Relaxed structures from a DFT study of an O vacancy near the interface of HfO2/SiO2 on Si0.75Ge0.25(001) strained to Si

They can include metastable forms and reference structures, such as a clean host or a free molecule. Learned potentials proposed many of the starting structures, and made any amorphous part.

A periodic cell (Ge22H4Hf33O129Si100, charge -2), relaxed in r2SCAN:
288
Lattice="10.8885 0 0 0 10.8885 0 1.0626 -0.3853 38.1647" pbc="T T T"
O 2.827 2.763 0.05
O 8.295 8.135 0.096
Si 4.032 3.86 0.23
Si 9.46 9.27 0.204
Si 1.581 1.747 0.331
Si 1.98 7.056 0.3
Si 4.047 9.386 0.277
Si 7.189 6.984 0.402
Si 7.484 1.799 0.493
Si 9.12 3.568 0.484
Ge 2.807 0.052 1.541
Si 0.223 8.134 1.498
Si 8.492 0.047 1.635
Si 5.655 2.767 1.608
Si 3.047 5.502 1.639
Ge 5.567 8.18 1.624
Ge 8.283 5.39 1.729
Ge 0.048 2.754 1.759
Si 4.27 1.372 2.938
Ge 1.535 4.209 2.998
Si 9.786 6.789 2.962
Si 1.495 9.519 2.97
Ge 6.997 9.611 2.969
Si 6.893 4.089 3.13
Si 4.313 6.805 3.106
Si 9.744 1.292 3.171
Ge 8.379 8.157 4.347
Si 5.589 0.038 4.372
Ge 2.907 2.731 4.357
Si 8.32 2.71 4.425
Si 0.177 5.506 4.433
Si 2.887 8.196 4.368
Si 5.623 5.467 4.507
Si 0.229 10.839 4.467
Si 1.559 1.362 5.799
Si 6.947 1.367 5.753
Si 4.23 4.103 5.783
Si 9.707 4.095 5.778
Si 7.013 6.825 5.814
Si 1.538 6.853 5.756
Si 4.259 9.546 5.766
Si 9.709 9.521 5.777
Ge 8.322 0.004 7.142
Ge 5.58 2.714 7.146
Si 2.936 0.04 7.161
Si 11.069 2.726 7.154
Ge 2.874 5.475 7.162
Si 8.375 5.471 7.164
Ge 11.037 8.148 7.169
Si 5.634 8.189 7.156
Si 9.705 1.375 8.528
Ge 6.969 4.118 8.538
Si 4.294 6.815 8.534
Ge 1.537 9.571 8.538
Si 4.256 1.367 8.589
Si 1.51 4.094 8.55
Si 9.684 6.8 8.592
Si 6.971 9.531 8.563
Si 5.648 0.022 9.936
Si 11.002 0.003 9.908
Si 2.914 2.786 9.916
Si 11.052 5.441 9.933
Si 5.598 5.462 9.941
Ge 2.939 8.173 9.932
Si 8.327 8.186 9.942
Ge 8.326 2.706 9.955
Si 1.506 1.394 11.151
Si 9.656 4.135 11.298
Si 1.54 6.793 11.283
Si 6.943 6.83 11.281
Si 4.323 9.552 11.291
Si 6.966 1.34 11.391
Si 4.281 4.107 11.37
Si 9.668 9.547 11.353
Ge 2.889 0.073 12.531
Ge 10.992 2.659 12.558
Si 11.081 8.146 12.637
Si 2.947 5.55 12.694
Ge 8.294 5.51 12.716
Ge 5.625 8.17 12.743
Si 8.275 -0.04 12.796
Si 5.657 2.744 12.778
Ge 1.518 4.092 13.869
Si 1.561 9.562 13.912
Si 4.256 1.315 14.052
Si 9.704 1.31 14.078
Si 9.669 6.95 14.085
Si 6.899 4.202 14.195
Si 4.25 6.843 14.208
Ge 7.036 9.408 14.365
Si 2.576 2.47 15.189
Si 10.851 5.266 15.182
Si 8.649 3.022 15.274
Si 3.243 8.729 15.319
Si 5.042 10.375 15.35
Si 11.303 0.102 15.363
Si 6.031 6.026 15.525
Si 9.098 8.738 15.567
O 1.478 1.367 15.659
O 9.776 4.135 15.776
H 0.751 5.838 16.301
O 3.057 3.247 16.55
O 8.146 2.253 16.648
H 5.239 -0.072 16.766
O 2.521 8.637 16.845
O 5.217 5.503 16.919
O 11.335 10.385 16.922
O 8.971 8.092 17.154
Si 1.382 9.363 17.751
Si 2.63 3.355 18.091
Si 7.884 2.738 18.152
O 6.497 3.565 18.166
O 10.099 5.92 18.206
O 1.104 3.944 18.251
Si 5.339 4.693 18.272
Si 9.861 7.519 18.362
O 11.307 8.251 18.453
O 9.259 3.471 18.67
O 2.74 1.887 18.757
O 3.848 4.22 18.762
Si 10.546 4.481 18.795
O 2.119 10.188 18.959
O 7.533 1.49 19.113
O 5.926 5.6 19.502
Si 2.152 0.734 19.695
O 9.065 7.729 19.818
O 0.634 1.232 20.058
O 6.721 10.072 20.15
Si 7.586 0.552 20.401
O 10.766 4.701 20.389
O 9.173 0.243 20.639
Si 6.394 5.171 20.979
O 3.005 0.609 21.069
Si 10.453 1.015 21.214
O 7.847 4.532 21.274
Si 9.232 7.971 21.399
Hf 6.039 8.778 21.438
O 5.307 4.129 21.63
O 6.389 6.635 21.714
O 7.11 1.218 21.796
O 3.284 5.751 21.846
O 10.37 8.953 21.816
Hf 9.748 4.45 21.971
O 10.081 2.398 22.069
O 4.19 8.226 22.089
O 7.873 8.536 22.218
O 9.365 6.564 22.27
O 1.583 7.696 22.322
O 2.852 3.149 22.362
Si 3.91 4.354 22.371
O 11.119 0.279 22.506
Si 3.044 7.178 22.546
O 5.469 10.239 22.73
Hf 3.164 1.035 22.968
O 11.308 4.805 23.32
Hf 0.731 9.233 23.302
Hf 7.603 6.608 23.492
O 2.629 9.949 23.465
Hf 6.612 0.843 23.673
O 4.934 1.944 23.737
O 1.611 1.813 23.932
O 3.866 4.584 24.034
O 6.487 4.984 24.005
Hf 10.461 1.537 24.108
O 8.877 4.853 24.137
O 8.434 1.976 24.168
O 3.368 7.189 24.223
O 5.909 7.59 24.24
Hf 1.864 3.825 24.345
Hf 4.484 9.173 24.272
O 11.485 7.825 24.833
Hf 10.447 6.029 24.889
O 10.652 10.599 24.898
O 8.745 7.444 24.954
O 6.24 10.143 25.054
O 3.738 0.341 25.23
Hf 7.529 3.594 25.182
Hf 5.062 5.912 25.161
O 11.009 3.067 25.43
O 1.394 5.478 25.638
O 6.603 1.663 25.705
Hf 4.56 2.194 25.87
O 2.735 3.009 26.079
O 5.612 4.003 26.124
Hf 2.178 7.314 26.174
O 3.736 8.768 26.187
O 6.716 6.267 26.506
O 3.776 6.016 26.682
O 8.62 9.762 26.686
O 9.806 5.99 26.771
Hf 6.835 -0.244 26.91
Hf 8.314 7.579 26.941
Hf 10.54 10.411 26.946
O 1.471 0.767 27.016
O 1.3 9.115 27.033
O 8.016 3.75 27.079
Hf 3.046 10.471 27.057
O 9.939 1.442 27.202
Hf 0.954 2.706 27.314
O 4.716 0.895 27.519
O 6.506 8.817 27.72
Hf 6.524 4.905 28.061
O 1.962 6.9 28.238
O 9.991 7.941 28.18
O 7.283 1.126 28.357
O 10.406 3.904 28.366
Hf 8.892 2.487 28.539
O 2.245 3.789 28.486
O 4.908 3.682 28.647
Hf 3.397 5.462 28.659
O 8.042 6.16 28.718
Hf 9.972 5.846 28.904
O 5.238 6.389 29.017
O 2.787 9.714 29.029
O 10.633 10.326 29.036
Hf 0.849 8.504 29.137
Hf 5.606 1.872 29.358
O 0.932 1.858 29.51
Hf 5.769 8.328 29.542
O 7.308 3.455 29.566
O 5.421 10.487 29.83
O 3.733 1.501 30.05
O 11.079 6.928 30.273
O 9.289 1.872 30.438
Hf 2.364 2.963 30.357
O 2.906 5.109 30.545
O 7.386 8.197 30.518
Hf 10.907 0.481 30.743
Hf 3.615 10.359 30.681
O 9.541 4.657 30.891
O 4.409 8.466 31.049
O 0.926 9.351 31.048
O 5.853 2.496 31.397
Hf 7.933 3.232 31.553
O 1.953 0.844 31.756
O 1.055 3.675 31.811
Si 10.576 4.491 32.111
Si 7.712 8.39 32.088
O 3.502 3.369 32.227
O 7.07 4.92 32.215
Hf 11.165 7.858 32.299
O 9.882 0.079 32.433
O 2.39 7.203 32.416
O 9.171 7.826 32.351
O 7.465 9.937 32.462
Hf 2.51 5.173 32.616
Si 4.833 2.592 32.67
O 7.805 1.689 32.777
O 11.233 5.801 32.778
O 6.499 7.578 32.902
O 3.213 9.826 32.861
O 4.263 1.105 33.034
Si 8.408 0.232 33.076
Si 2.749 0.465 33.147
O 4.721 5.932 33.086
Hf 4.051 7.94 33.117
O 9.746 3.575 33.204
Si 6.37 5.925 33.234
O 5.437 3.314 34.001
O 11.184 8.719 34.083
O 1.914 0.77 34.456
O 2.439 5.178 34.574
O 7.177 5.823 34.645
O 8.254 0.049 34.696
Si 9.966 3.421 34.872
O 3.41 7.588 34.967
O 11.496 2.874 35.19
O 8.77 2.492 35.394
O 9.626 4.903 35.402
O 9.247 7.456 35.374
O 3.474 2.532 35.458
Si 5.102 2.787 35.531
Si 10.744 8.129 35.516
O 6.178 1.549 35.645
Si 1.943 1.951 35.581
Si 8.477 6.049 35.611
Si 2.429 6.428 35.6
Si 7.79 1.223 35.709
O 11.807 6.959 35.852
O 5.434 3.779 36.777
O 10.804 9.198 36.762
O 1.842 1.26 37.034
O 2.824 5.851 37.064
O 7.856 5.973 37.102
O 8.11 0.759 37.205
H 5.756 9.571 37.227
H 10.668 3.603 37.319
O 3.996 7.902 37.953

A periodic cell (Ge22H4Hf33O129Si100, charge -1, net moment 1 μB), relaxed in r2SCAN:
288
Lattice="10.8885 0 0 0 10.8885 0 1.0626 -0.3853 38.1647" pbc="T T T"
O 2.823 2.76 0.064
O 8.29 8.131 0.11
Si 4.029 3.855 0.231
Si 9.457 9.264 0.206
Si 1.577 1.743 0.33
Si 1.976 7.049 0.299
Si 4.042 9.38 0.276
Si 7.186 6.977 0.402
Si 7.481 1.795 0.491
Si 9.117 3.564 0.485
Ge 2.802 0.046 1.54
Si 0.219 8.127 1.5
Si 8.488 0.042 1.636
Si 5.652 2.762 1.609
Si 3.044 5.497 1.641
Ge 5.561 8.172 1.623
Ge 8.278 5.382 1.731
Ge 10.931 2.746 1.76
Si 4.266 1.366 2.937
Ge 1.529 4.203 2.996
Si 9.781 6.782 2.961
Si 1.491 9.513 2.969
Ge 6.99 9.605 2.966
Si 6.888 4.083 3.131
Si 4.308 6.8 3.107
Si 9.738 1.286 3.172
Ge 8.371 8.15 4.342
Si 5.582 0.03 4.37
Ge 2.9 2.725 4.353
Si 8.314 2.704 4.425
Si 0.17 5.497 4.432
Si 2.881 8.189 4.368
Si 5.618 5.462 4.508
Si 0.224 10.832 4.466
Si 1.554 1.356 5.796
Si 6.94 1.358 5.75
Si 4.223 4.095 5.779
Si 9.701 4.086 5.777
Si 1.531 6.844 5.753
Si 7.009 6.82 5.814
Si 4.252 9.539 5.765
Si 9.701 9.511 5.771
Ge 8.315 -0.008 7.137
Ge 5.571 2.705 7.14
Si 2.927 0.031 7.16
Si 11.062 2.717 7.153
Ge 2.867 5.466 7.157
Si 8.369 5.462 7.164
Ge 11.026 8.138 7.163
Si 5.626 8.183 7.155
Si 9.698 1.36 8.522
Si 1.503 4.087 8.545
Ge 6.96 4.106 8.532
Si 4.283 6.808 8.528
Ge 1.521 9.562 8.53
Si 4.25 1.359 8.584
Si 9.676 6.791 8.592
Si 6.965 9.524 8.563
Si 5.639 0.015 9.934
Si 10.99 -0.011 9.908
Ge 8.318 2.691 9.945
Si 2.903 2.773 9.907
Si 11.045 5.43 9.932
Si 5.591 5.454 9.931
Ge 2.923 8.165 9.922
Si 8.319 8.175 9.945
Si 1.498 1.382 11.143
Si 9.65 4.113 11.285
Si 1.525 6.793 11.282
Si 6.93 6.815 11.279
Si 4.304 9.547 11.276
Si 6.966 1.323 11.39
Si 4.272 4.098 11.353
Si 9.658 9.533 11.359
Ge 2.881 0.066 12.525
Ge 10.985 2.643 12.55
Si 2.917 5.517 12.676
Ge 8.304 5.499 12.7
Si 11.065 8.136 12.652
Ge 5.616 8.178 12.725
Si 8.264 -0.061 12.809
Si 5.628 2.718 12.759
Ge 1.497 4.076 13.87
Si 1.553 9.562 13.912
Si 4.242 1.305 14.053
Si 9.709 1.287 14.074
Si 9.658 6.924 14.097
Si 6.953 4.119 14.157
Si 4.173 6.891 14.162
Ge 7.006 9.398 14.371
Si 2.581 2.478 15.191
Si 10.85 5.254 15.195
Si 8.686 2.976 15.307
Si 3.222 8.759 15.347
Si 0.438 0.124 15.36
Si 5.84 5.82 15.368
Si 5.034 10.383 15.364
Si 9.046 8.691 15.586
O 1.495 1.372 15.685
O 9.779 4.12 15.79
H 0.756 5.832 16.305
O 3.072 3.269 16.537
O 8.187 2.203 16.67
H 5.239 -0.063 16.777
O 5.287 5.567 16.907
O 2.496 8.651 16.857
O 11.29 10.373 16.894
O 8.925 8.053 17.168
Si 1.347 9.382 17.758
Si 2.649 3.376 18.086
O 6.534 3.596 18.072
Si 7.905 2.738 18.162
O 1.127 3.97 18.246
O 10.104 5.919 18.209
Si 5.384 4.711 18.259
Si 9.839 7.512 18.381
O 11.273 8.269 18.449
O 9.282 3.469 18.665
O 3.884 4.251 18.715
O 2.76 1.914 18.759
Si 10.564 4.487 18.811
O 2.084 10.23 18.94
O 7.492 1.536 19.147
O 5.971 5.601 19.486
Si 2.153 0.767 19.702
O 9.047 7.727 19.827
O 0.644 1.282 20.066
O 6.726 10.088 20.157
Si 7.588 0.568 20.418
O 10.782 4.706 20.398
O 9.185 0.276 20.606
Si 6.414 5.189 20.983
O 3.012 0.616 21.064
Si 10.455 1.04 21.215
O 7.862 4.54 21.265
Si 9.233 7.986 21.409
Hf 6.045 8.803 21.461
O 5.313 4.152 21.614
O 6.407 6.656 21.703
O 7.13 1.218 21.821
O 3.289 5.764 21.836
O 10.382 8.966 21.793
Hf 9.757 4.465 21.987
O 10.078 2.415 22.076
O 4.194 8.237 22.075
O 7.883 8.56 22.233
O 9.368 6.579 22.274
O 1.589 7.709 22.314
O 2.87 3.156 22.355
Si 3.919 4.37 22.368
O 11.111 0.289 22.501
Si 3.05 7.191 22.541
O 5.453 10.267 22.741
Hf 3.179 1.044 22.97
O 11.32 4.818 23.321
Hf 0.733 9.242 23.297
Hf 7.61 6.627 23.503
O 2.629 9.96 23.463
Hf 6.616 0.852 23.698
O 4.939 1.96 23.753
O 1.621 1.821 23.921
O 3.871 4.604 24.027
O 6.497 5.001 23.997
Hf 10.468 1.545 24.114
O 8.887 4.863 24.134
O 8.441 1.985 24.18
O 3.374 7.206 24.218
O 5.913 7.607 24.233
Hf 1.875 3.834 24.346
Hf 4.481 9.188 24.283
O 11.493 7.831 24.828
Hf 10.455 6.037 24.898
O 10.658 10.604 24.896
O 8.755 7.453 24.962
O 6.249 10.148 25.061
O 3.747 0.346 25.232
Hf 7.536 3.606 25.184
Hf 5.069 5.922 25.159
O 11.022 3.075 25.428
O 1.403 5.484 25.641
O 6.611 1.669 25.718
Hf 4.572 2.2 25.89
O 2.747 3.013 26.073
O 5.618 4.011 26.11
Hf 2.184 7.32 26.174
O 3.742 8.776 26.192
O 6.725 6.269 26.501
O 3.784 6.023 26.679
O 8.628 9.765 26.692
O 9.813 5.993 26.776
Hf 6.846 -0.245 26.922
Hf 10.547 10.419 26.948
O 1.478 0.773 27.011
Hf 8.321 7.581 26.951
O 1.304 9.118 27.034
O 8.022 3.754 27.08
Hf 3.047 10.474 27.066
O 9.945 1.449 27.2
Hf 0.959 2.711 27.318
O 4.716 0.889 27.524
O 6.511 8.818 27.723
Hf 6.53 4.908 28.061
O 1.97 6.904 28.238
O 9.994 7.94 28.19
O 7.288 1.126 28.363
O 10.412 3.907 28.368
Hf 8.899 2.49 28.545
O 2.256 3.788 28.483
O 4.921 3.665 28.624
Hf 3.398 5.466 28.657
O 8.045 6.164 28.719
Hf 9.976 5.848 28.914
O 5.242 6.383 29.016
O 2.791 9.719 29.032
O 10.639 10.329 29.034
Hf 0.853 8.506 29.141
Hf 5.614 1.873 29.369
O 0.938 1.86 29.508
Hf 5.773 8.325 29.548
O 7.314 3.458 29.57
O 5.427 10.484 29.832
O 3.741 1.503 30.056
O 11.089 6.927 30.277
O 9.296 1.876 30.44
Hf 2.368 2.963 30.36
O 2.917 5.106 30.543
O 7.389 8.192 30.523
Hf 10.912 0.482 30.746
Hf 3.622 10.36 30.685
O 9.545 4.661 30.893
O 4.411 8.465 31.051
O 0.927 9.353 31.05
O 5.857 2.5 31.401
Hf 7.939 3.235 31.558
O 1.956 0.846 31.757
O 1.059 3.68 31.809
Si 10.58 4.495 32.113
Si 7.715 8.389 32.093
O 3.503 3.369 32.23
O 7.073 4.921 32.22
Hf 11.168 7.86 32.303
O 9.886 0.079 32.433
O 2.393 7.204 32.418
O 9.175 7.826 32.355
O 7.467 9.938 32.461
Hf 2.515 5.175 32.617
Si 4.835 2.592 32.674
O 7.808 1.689 32.779
O 11.236 5.803 32.783
O 6.501 7.579 32.908
O 3.215 9.827 32.863
O 4.266 1.105 33.037
Si 8.411 0.231 33.076
Si 2.751 0.466 33.149
O 4.722 5.933 33.088
Hf 4.053 7.941 33.123
O 9.749 3.575 33.205
Si 6.371 5.925 33.238
O 5.437 3.314 34.006
O 11.187 8.716 34.09
O 1.915 0.769 34.457
O 2.438 5.173 34.575
O 7.176 5.821 34.65
O 8.256 0.047 34.697
Si 9.967 3.42 34.872
O 3.411 7.584 34.973
O 11.496 2.872 35.197
O 8.771 2.49 35.399
O 9.627 4.9 35.406
O 9.247 7.453 35.383
O 3.475 2.529 35.467
Si 5.102 2.784 35.533
Si 10.745 8.124 35.52
O 6.179 1.547 35.65
Si 1.943 1.95 35.582
Si 8.477 6.045 35.612
Si 2.429 6.423 35.6
Si 7.791 1.222 35.707
O 11.808 6.955 35.861
O 5.433 3.774 36.784
O 10.802 9.192 36.769
O 1.84 1.256 37.037
O 2.823 5.842 37.066
O 7.856 5.965 37.106
O 8.109 0.755 37.206
H 5.752 9.567 37.228
H 10.669 3.604 37.324
O 3.989 7.897 37.96

A periodic cell (Ge22H4Hf33O129Si100), relaxed in r2SCAN:
288
Lattice="10.8885 0 0 0 10.8885 0 1.0626 -0.3853 38.1647" pbc="T T T"
O 2.892 2.689 0.063
O 8.367 8.062 0.124
Si 4.082 3.803 0.221
Si 9.513 9.216 0.207
Si 1.631 1.688 0.312
Si 2.035 6.997 0.288
Si 4.123 9.316 0.274
Si 7.245 6.922 0.401
Si 7.536 1.741 0.477
Si 9.185 3.5 0.479
Ge 2.868 -0.015 1.519
Si 0.287 8.076 1.493
Si 8.545 -0.015 1.628
Si 5.715 2.709 1.598
Si 3.103 5.435 1.63
Ge 5.635 8.111 1.634
Ge 8.345 5.319 1.717
Ge 0.109 2.682 1.759
Si 4.339 1.296 2.919
Si 9.855 6.711 2.946
Ge 1.604 4.13 2.991
Si 1.576 9.443 2.958
Ge 7.068 9.537 2.968
Si 6.967 4.013 3.118
Si 4.391 6.714 3.097
Si 9.814 1.212 3.162
Ge 2.979 2.648 4.344
Si 2.971 8.105 4.345
Ge 8.45 8.074 4.337
Si 5.658 -0.039 4.359
Si 8.393 2.631 4.406
Si 0.247 5.425 4.42
Si 5.706 5.377 4.506
Si 0.308 10.756 4.453
Si 7.031 1.281 5.732
Si 1.634 6.756 5.73
Si 4.344 9.445 5.743
Si 1.642 1.272 5.789
Si 4.318 3.998 5.773
Si 9.785 4.002 5.757
Si 7.099 6.733 5.814
Si 9.8 9.423 5.758
Si 0.254 2.634 7.135
Ge 5.662 2.601 7.139
Ge 2.964 5.373 7.14
Ge 0.26 8.054 7.14
Si 3.016 10.808 7.135
Ge 8.413 10.801 7.108
Si 8.481 5.38 7.159
Si 5.71 8.094 7.15
Si 9.793 1.267 8.509
Si 1.606 3.982 8.52
Ge 7.047 4.031 8.505
Si 4.344 6.732 8.527
Si 7.089 9.426 8.527
Ge 1.619 9.473 8.541
Si 4.355 1.203 8.561
Si 9.844 6.69 8.571
Si 2.975 2.602 9.838
Si 11.093 -0.095 9.92
Ge 8.401 2.597 9.903
Si 0.328 5.347 9.949
Si 5.675 5.384 9.896
Si 8.506 8.109 9.873
Si 5.739 10.734 9.93
Ge 2.98 8.065 9.972
Si 7.122 6.758 11.141
Si 1.63 1.234 11.185
Si 4.33 3.936 11.209
Si 9.808 3.977 11.206
Si 7.064 1.195 11.325
Si 4.427 9.372 11.331
Si 1.642 6.696 11.423
Si 9.805 9.427 11.383
Ge 11.103 2.551 12.543
Ge 8.425 5.373 12.522
Ge 3.029 -0.073 12.592
Si 5.697 2.604 12.6
Si 3.113 5.311 12.679
Ge 5.82 7.961 12.718
Si 8.39 -0.121 12.764
Si 11.129 8.056 12.834
Ge 1.496 4.077 13.881
Si 6.855 4.188 13.864
Si 5.071 5.951 13.9
Si 4.288 1.387 14.033
Si 9.736 1.287 14.065
Si 9.487 6.8 14.124
Si 1.804 9.399 14.062
Ge 6.98 9.517 14.295
Si 2.617 2.542 15.214
Si 10.78 5.218 15.201
Si 0.587 0.145 15.313
Si 8.539 3.012 15.262
Si 5.133 10.613 15.438
O 1.615 1.35 15.721
O 9.713 4.063 15.75
Si 7.788 7.737 15.704
Si 3.512 8.845 15.787
Si 5.256 7.016 15.925
H 0.682 5.798 16.308
O 7.966 2.288 16.614
O 3.049 3.336 16.57
H 5.64 0.221 16.751
O 11.135 10.329 16.753
O 2.5 8.859 17.116
O 4.975 6.023 17.195
O 8.576 7.949 17.167
Si 1.147 9.467 17.807
O 6.388 3.852 17.881
Si 7.691 2.888 18.1
Si 2.545 3.437 18.107
O 1.001 4.007 18.199
O 9.96 5.938 18.152
Si 5.222 4.9 18.317
Si 9.614 7.506 18.349
O 11.02 8.314 18.321
O 9.12 3.527 18.589
O 2.627 1.961 18.753
O 3.76 4.319 18.763
Si 10.426 4.51 18.78
O 1.677 10.37 19.036
O 7.203 1.75 19.137
O 5.888 5.653 19.575
Si 1.962 0.9 19.765
O 8.884 7.754 19.808
O 6.609 10.226 20.142
O 11.408 1.541 20.159
Si 7.42 0.744 20.388
O 10.648 4.739 20.355
O 9.038 0.509 20.495
O 2.869 0.689 21.079
Si 6.344 5.262 21.066
Si 10.284 1.197 21.241
O 7.794 4.616 21.306
Si 9.146 8.07 21.382
Hf 5.974 8.916 21.464
O 5.248 4.214 21.675
O 6.349 6.753 21.74
O 10.341 9.029 21.663
O 7.005 1.343 21.823
O 3.232 5.84 21.833
Hf 9.691 4.575 22.01
O 9.944 2.539 22.148
O 4.131 8.318 22.063
O 7.823 8.682 22.217
O 9.289 6.684 22.274
O 1.524 7.786 22.285
O 2.796 3.233 22.374
Si 3.842 4.449 22.396
O 10.871 0.353 22.5
Si 2.984 7.271 22.531
O 5.359 10.363 22.739
Hf 3.101 1.116 22.992
O 11.265 4.922 23.317
Hf 11.523 9.31 23.252
O 2.518 10.036 23.447
Hf 7.543 6.728 23.531
Hf 6.531 0.938 23.713
O 4.858 2.048 23.78
O 1.511 1.872 23.887
O 3.784 4.695 24.045
O 6.434 5.091 23.994
O 8.823 4.946 24.138
Hf 10.366 1.6 24.155
O 8.347 2.044 24.2
O 3.304 7.291 24.206
Hf 1.792 3.894 24.346
O 5.845 7.697 24.253
Hf 4.398 9.266 24.284
O 11.431 7.897 24.793
O 10.597 -0.243 24.898
Hf 10.392 6.11 24.911
O 8.703 7.536 24.979
O 6.179 10.22 25.052
O 3.671 0.402 25.216
Hf 7.46 3.683 25.186
Hf 5.006 5.998 25.164
O 10.953 3.152 25.429
O 1.341 5.55 25.644
O 6.532 1.735 25.735
Hf 4.508 2.262 25.916
O 2.671 3.062 26.057
O 5.547 4.079 26.098
Hf 2.118 7.384 26.161
O 3.681 8.837 26.188
O 6.679 6.309 26.498
O 3.72 6.095 26.675
O 8.561 9.82 26.701
O 9.757 6.049 26.788
Hf 6.769 -0.205 26.924
Hf 10.483 10.464 26.947
O 1.416 0.823 27.003
Hf 8.26 7.638 26.971
O 1.237 9.162 27.03
O 7.963 3.8 27.076
Hf 2.98 10.524 27.07
O 9.887 1.5 27.173
Hf 0.901 2.763 27.317
O 4.659 0.911 27.519
O 6.457 8.845 27.716
Hf 6.476 4.948 28.065
O 1.909 6.955 28.232
O 9.926 7.989 28.209
O 7.24 1.162 28.356
O 10.355 3.949 28.367
Hf 8.844 2.528 28.536
O 2.21 3.835 28.473
O 4.876 3.673 28.598
Hf 3.33 5.523 28.646
O 7.985 6.203 28.729
Hf 9.917 5.887 28.922
O 5.186 6.41 29.008
O 2.733 9.759 29.025
O 10.593 10.378 29.031
Hf 11.683 8.547 29.14
Hf 5.575 1.905 29.369
O 0.903 1.904 29.501
O 7.271 3.497 29.568
Hf 5.739 8.348 29.55
O 5.386 10.498 29.816
O 3.705 1.525 30.053
Hf 2.344 2.997 30.347
O 11.045 6.958 30.276
O 9.255 1.907 30.428
O 2.89 5.136 30.536
O 7.356 8.211 30.526
Hf 10.881 0.52 30.741
Hf 3.584 10.379 30.677
O 9.514 4.684 30.904
O 4.374 8.482 31.043
O 0.887 9.382 31.047
O 5.834 2.514 31.396
Hf 7.91 3.257 31.556
O 1.927 0.867 31.754
O 1.039 3.704 31.801
Si 10.558 4.512 32.115
Si 7.687 8.418 32.093
O 3.487 3.394 32.221
O 7.053 4.943 32.224
Hf 11.141 7.88 32.299
O 9.86 0.107 32.423
O 2.37 7.223 32.419
O 9.149 7.862 32.363
O 7.435 9.969 32.447
Hf 2.493 5.195 32.609
Si 4.812 2.608 32.669
O 7.786 1.717 32.788
O 11.213 5.823 32.783
O 6.479 7.605 32.916
O 3.19 9.843 32.854
O 4.239 1.122 33.029
Si 8.386 0.254 33.065
Si 2.727 0.48 33.14
O 4.707 5.953 33.091
Hf 4.031 7.958 33.12
O 9.747 3.578 33.209
Si 6.356 5.95 33.243
O 5.429 3.314 34.003
O 11.188 8.713 34.097
O 1.905 0.773 34.459
O 2.429 5.17 34.567
O 8.253 0.046 34.684
O 7.172 5.838 34.652
Si 9.972 3.416 34.871
O 3.401 7.588 34.976
O 11.501 2.872 35.209
O 8.785 2.482 35.413
O 9.629 4.894 35.41
O 9.252 7.45 35.397
O 3.481 2.527 35.478
Si 5.11 2.775 35.526
Si 10.754 8.112 35.523
Si 1.949 1.948 35.584
Si 8.48 6.041 35.608
Si 2.431 6.414 35.596
Si 7.801 1.212 35.704
O 6.189 1.54 35.652
O 11.812 6.941 35.876
O 5.457 3.757 36.783
O 10.827 9.176 36.778
O 1.867 1.237 37.038
O 2.845 5.816 37.054
O 7.872 5.943 37.109
O 8.13 0.723 37.198
H 5.847 9.495 37.233
H 10.746 3.553 37.327
O 4.076 7.827 37.964
